Relaxed surfaces of Ni6P2B (P-6)

Miller indices refer to the conventional cell with roughly a = 5.6 Å, c = 3.3 Å. A slab's termination, or an adsorbate's site, needn't be the most stable one. Unless it was free, the lattice is the bulk crystal's, which may come from another functional.

A (11-21) slab (4 B, 24 Ni and 8 P atoms), relaxed in r2SCAN with the first 18 atoms held:
36
Lattice="6.555 0 0 -0.8671 6.4974 0 0 0 21.4717" pbc="T T F"
B 4.081 2.166 9.13
P 1.607 4.332 9.13
Ni 2.789 0.314 9.228
Ni -0.321 2.771 9.456
Ni 5.238 0.495 9.695
Ni -0.214 5.255 9.705
Ni 4.023 4.33 9.778
Ni 2.271 2.583 10.131
P 0.803 0.918 10.201
B 5.688 4.001 11.271
P 3.214 6.167 11.271
Ni 4.396 2.15 11.368
Ni 1.286 4.607 11.596
Ni 2.26 0.594 11.846
Ni 0.29 2.33 11.836
Ni 5.63 6.166 11.919
P 2.41 2.753 12.341
Ni 3.878 4.419 12.272
P -0.054 2.494 7.008
B 2.652 0.504 7.272
Ni 4.579 1.021 7.42
Ni 0.314 4.599 7.372
Ni 2.721 5.237 7.544
Ni 2.373 2.489 7.626
Ni 4.637 3.422 7.581
P 4.855 5.563 7.841
Ni 0.699 0.674 7.882
Ni 6.017 4.015 13.4
B 0.71 5.833 13.382
Ni 4.118 0.073 13.481
P 5.864 1.659 13.737
Ni 1.531 1.45 13.921
Ni 1.943 4.315 13.932
Ni 3.907 2.554 13.968
Ni 5.584 6.196 14.406
P 4.066 4.692 14.509

A (11-21) slab (4 B, 24 Ni and 8 P atoms), relaxed in r2SCAN with the first 18 atoms held:
36
Lattice="6.555 0 0 -0.8671 6.4974 0 0 0 21.4717" pbc="T T F"
P -0.054 2.494 5.758
B 2.652 0.504 6.022
Ni 0.314 4.599 6.122
Ni 4.579 1.021 6.17
Ni 4.637 3.422 6.331
Ni 2.721 5.237 6.294
Ni 2.373 2.489 6.376
Ni 0.699 0.674 6.632
P 4.855 5.563 6.591
B 4.081 2.166 7.88
P 1.607 4.332 7.88
Ni 2.789 0.314 7.978
Ni -0.321 2.771 8.206
Ni 5.238 0.495 8.445
Ni 4.023 4.33 8.528
Ni -0.214 5.255 8.455
Ni 2.271 2.583 8.881
P 0.803 0.918 8.951
Ni 4.39 2.174 10.046
B 5.691 3.96 10.014
P 3.279 6.183 10.029
Ni 1.237 4.562 10.334
Ni 2.294 0.557 10.543
Ni 0.254 2.267 10.619
Ni 5.645 6.12 10.645
Ni 3.878 4.395 10.976
P 2.393 2.752 11.186
Ni 6.016 3.987 12.15
B 0.711 5.814 12.094
Ni 4.15 0.071 12.225
P 5.9 1.647 12.552
Ni 1.577 1.363 12.668
Ni 3.937 2.548 12.734
Ni 1.949 4.341 12.689
P 4.077 4.685 13.238
Ni 5.604 6.166 13.156

A (11-21) slab (4 B, 24 Ni and 8 P atoms), relaxed in r2SCAN with the first 18 atoms held:
36
Lattice="6.555 0 0 -0.8671 6.4974 0 0 0 21.4717" pbc="T T F"
P 4.066 4.692 5.713
Ni 5.584 6.196 5.816
Ni 1.531 1.45 6.3
Ni 3.907 2.554 6.253
Ni 1.943 4.315 6.289
P 5.864 1.659 6.485
Ni 4.118 0.073 6.741
Ni 6.017 4.015 6.822
B 0.71 5.833 6.84
P 2.41 2.753 7.88
Ni 3.878 4.419 7.95
Ni 5.63 6.166 8.303
Ni 2.26 0.594 8.376
Ni 0.29 2.33 8.386
Ni 1.286 4.607 8.626
Ni 4.396 2.15 8.853
B 5.688 4.001 8.951
P 3.214 6.167 8.951
P 0.746 0.907 10.007
Ni 2.266 2.563 10.088
Ni 4.011 4.299 10.453
Ni -0.264 5.24 10.521
Ni 5.232 0.432 10.557
Ni 6.179 2.741 10.748
Ni 2.731 0.183 10.785
B 4.098 2.236 11.122
P 1.646 4.33 11.107
Ni 0.77 0.743 12.298
P 4.924 5.625 12.442
Ni 2.435 2.586 12.576
Ni 2.781 5.349 12.615
Ni 4.703 3.5 12.671
B 2.745 0.619 12.789
Ni 4.669 1.103 12.8
Ni 0.381 4.656 12.855
P 0.016 2.55 13.207

A (11-21) slab with H2O added as an adsorbate (4 B, 2 H, 24 Ni, 1 O and 8 P atoms), relaxed in r2SCAN with the first 18 atoms held:
39
Lattice="6.555 0 0 -0.8671 6.4974 0 0 0 21.4717" pbc="T T F"
P -0.054 2.494 5.758
B 2.652 0.504 6.022
Ni 0.314 4.599 6.122
Ni 4.579 1.021 6.17
Ni 4.637 3.422 6.331
Ni 2.721 5.237 6.294
Ni 2.373 2.489 6.376
Ni 0.699 0.674 6.632
P 4.855 5.563 6.591
B 4.081 2.166 7.88
P 1.607 4.332 7.88
Ni 2.789 0.314 7.978
Ni -0.321 2.771 8.206
Ni 5.238 0.495 8.445
Ni 4.023 4.33 8.528
Ni -0.214 5.255 8.455
Ni 2.271 2.583 8.881
P 0.803 0.918 8.951
B 5.686 3.972 10.01
P 3.25 6.198 10.019
Ni 4.395 2.165 10.065
Ni 1.238 4.579 10.323
Ni 2.271 0.585 10.605
Ni 0.277 2.276 10.636
Ni 5.637 6.136 10.629
Ni 3.883 4.422 10.966
P 2.4 2.783 11.163
B 0.705 5.786 12.068
Ni 4.147 0.082 12.223
Ni 6.019 4.006 12.153
P 5.826 1.647 12.466
Ni 3.928 2.588 12.7
Ni 1.955 4.355 12.675
Ni 1.565 1.488 12.767
Ni 5.595 6.196 13.103
P 4.073 4.707 13.254
H 2.43 0.421 14.788
O 1.935 1.255 14.787
H 2.596 1.941 14.963

A (11-21) slab with H2O added as an adsorbate (4 B, 2 H, 24 Ni, 1 O and 8 P atoms), relaxed in r2SCAN with the first 18 atoms held:
39
Lattice="6.555 0 0 -0.8671 6.4974 0 0 0 21.4717" pbc="T T F"
P 4.066 4.692 5.713
Ni 5.584 6.196 5.816
Ni 1.531 1.45 6.3
Ni 3.907 2.554 6.253
Ni 1.943 4.315 6.289
P 5.864 1.659 6.485
Ni 4.118 0.073 6.741
Ni 6.017 4.015 6.822
B 0.71 5.833 6.84
P 2.41 2.753 7.88
Ni 3.878 4.419 7.95
Ni 5.63 6.166 8.303
Ni 2.26 0.594 8.376
Ni 0.29 2.33 8.386
Ni 1.286 4.607 8.626
Ni 4.396 2.15 8.853
B 5.688 4.001 8.951
P 3.214 6.167 8.951
P 0.709 0.889 9.994
Ni 2.252 2.54 10.131
Ni 4.054 4.222 10.425
Ni 5.193 0.437 10.595
Ni -0.262 5.227 10.632
Ni 2.708 0.085 10.666
Ni 6.184 2.732 10.715
P 1.752 4.405 11.115
B 4.186 2.301 11.226
Ni 1.06 0.951 12.263
B 3.196 1.01 12.368
Ni 3.081 5.602 12.449
Ni 2.604 2.912 12.565
P 5.217 5.83 12.621
Ni 4.986 3.723 12.66
Ni 5.106 1.299 12.866
Ni 0.708 4.891 12.995
P 0.29 2.745 13.195
H 2.237 0.017 14.847
O 1.129 5.59 15.007
H 1.971 5.16 15.206

A (11-21) slab with NH3 added as an adsorbate (4 B, 3 H, 1 N, 24 Ni and 8 P atoms), relaxed in r2SCAN with the first 18 atoms held:
40
Lattice="6.555 0 0 -0.8671 6.4974 0 0 0 21.4717" pbc="T T F"
P -0.054 2.494 5.758
B 2.652 0.504 6.022
Ni 0.314 4.599 6.122
Ni 4.579 1.021 6.17
Ni 4.637 3.422 6.331
Ni 2.721 5.237 6.294
Ni 2.373 2.489 6.376
Ni 0.699 0.674 6.632
P 4.855 5.563 6.591
B 4.081 2.166 7.88
P 1.607 4.332 7.88
Ni 2.789 0.314 7.978
Ni -0.321 2.771 8.206
Ni 5.238 0.495 8.445
Ni 4.023 4.33 8.528
Ni -0.214 5.255 8.455
Ni 2.271 2.583 8.881
P 0.803 0.918 8.951
B 5.687 3.974 10.01
P 3.241 6.189 10.013
Ni 4.395 2.165 10.064
Ni 1.238 4.581 10.322
Ni 2.266 0.589 10.614
Ni 0.283 2.278 10.633
Ni 5.633 6.138 10.627
Ni 3.884 4.419 10.969
P 2.404 2.779 11.162
B 0.71 5.78 12.072
Ni 4.142 0.072 12.219
Ni 6.02 4.003 12.152
P 5.813 1.628 12.433
Ni 3.93 2.578 12.706
Ni 1.957 4.345 12.67
Ni 1.567 1.486 12.788
Ni 5.592 6.192 13.096
P 4.074 4.699 13.262
N 1.806 1.405 14.758
H 2.316 0.55 14.958
H 2.356 2.197 15.075
H 0.932 1.385 15.274

A (11-21) slab with NH3 added as an adsorbate (4 B, 3 H, 1 N, 24 Ni and 8 P atoms), relaxed in r2SCAN with the first 18 atoms held:
40
Lattice="6.555 0 0 -0.8671 6.4974 0 0 0 21.4717" pbc="T T F"
P 4.066 4.692 5.713
Ni 5.584 6.196 5.816
Ni 1.531 1.45 6.3
Ni 3.907 2.554 6.253
Ni 1.943 4.315 6.289
P 5.864 1.659 6.485
Ni 4.118 0.073 6.741
Ni 6.017 4.015 6.822
B 0.71 5.833 6.84
P 2.41 2.753 7.88
Ni 3.878 4.419 7.95
Ni 5.63 6.166 8.303
Ni 2.26 0.594 8.376
Ni 0.29 2.33 8.386
Ni 1.286 4.607 8.626
Ni 4.396 2.15 8.853
B 5.688 4.001 8.951
P 3.214 6.167 8.951
P 0.712 0.89 9.99
Ni 2.249 2.548 10.13
Ni 4.051 4.229 10.421
Ni 5.196 0.439 10.594
Ni -0.255 5.228 10.645
Ni 2.713 0.096 10.669
Ni 6.179 2.734 10.713
P 1.756 4.414 11.121
B 4.181 2.3 11.214
Ni 1.054 0.964 12.25
B 3.19 1.012 12.379
Ni 3.078 5.609 12.457
Ni 2.608 2.915 12.564
P 5.209 5.839 12.609
Ni 4.982 3.729 12.65
Ni 5.098 1.306 12.865
Ni 0.707 4.924 13.019
P 0.282 2.751 13.187
H 2.142 0.03 14.936
N 1.005 5.549 14.95
H 1.763 5.023 15.369
H 0.178 5.448 15.528
